Relaxed point defects in Hf3Ge2 (P4/mbm)

Each is one defect in a periodic cell, named by the atoms that it adds and removes. Nearby atoms may have rearranged, and its site needn't be the most stable one. Unless it was free, the lattice is the bulk crystal's, which may come from another functional.

Mo in place of one Hf atom (Ge24Hf35Mo), relaxed in r2SCAN:
60
Lattice="7.1151 7.1151 0 -7.1151 7.1151 0 0 0 11.1098" pbc="T T T"
Mo 0.003 0.002 0.004
Ge 0.926 2.604 0.001
Hf -3.554 3.559 0.001
Ge -0.931 4.476 0.001
Ge -4.51 6.194 0.001
Ge 2.645 6.183 0.002
Hf 0.004 7.117 0.001
Ge 4.517 8.039 0.001
Ge -2.638 8.052 0.001
Ge 0.938 9.759 0.001
Hf -3.553 10.675 0.001
Ge -0.918 11.632 0.001
Hf -1.178 2.302 1.843
Hf 4.819 5.935 1.843
Hf -4.811 8.3 1.843
Hf 1.187 11.932 1.843
Hf 1.216 4.755 1.851
Hf -2.359 5.906 1.85
Hf 2.366 8.329 1.851
Hf -1.207 9.48 1.851
Ge 0.939 2.629 3.71
Hf -3.553 3.56 3.694
Ge -0.927 4.486 3.695
Ge -4.484 6.183 3.71
Ge 2.636 6.187 3.695
Hf 0.004 7.117 3.706
Ge -2.627 8.048 3.695
Ge 4.493 8.052 3.71
Ge 0.935 9.749 3.695
Hf -3.553 10.675 3.694
Ge -0.93 11.606 3.71
Hf -7.111 7.117 3.79
Hf -1.206 2.363 5.557
Hf 1.214 4.773 5.557
Hf -2.341 5.908 5.557
Hf 4.759 5.907 5.557
Hf -4.75 8.329 5.557
Hf 2.349 8.327 5.557
Hf -1.205 9.462 5.557
Hf 1.215 11.872 5.557
Hf -7.111 7.117 7.323
Ge 0.939 2.629 7.403
Hf -3.553 3.56 7.419
Ge -0.926 4.486 7.418
Ge -4.484 6.183 7.403
Ge 2.636 6.187 7.418
Hf 0.004 7.117 7.406
Ge -2.627 8.048 7.418
Ge 4.493 8.052 7.403
Ge 0.935 9.749 7.418
Hf -3.553 10.675 7.418
Ge -0.93 11.606 7.403
Hf -1.179 2.303 9.27
Hf 1.216 4.755 9.262
Hf -2.359 5.906 9.262
Hf 4.818 5.935 9.27
Hf -4.81 8.3 9.27
Hf 2.366 8.329 9.262
Hf -1.207 9.48 9.262
Hf 1.187 11.931 9.269
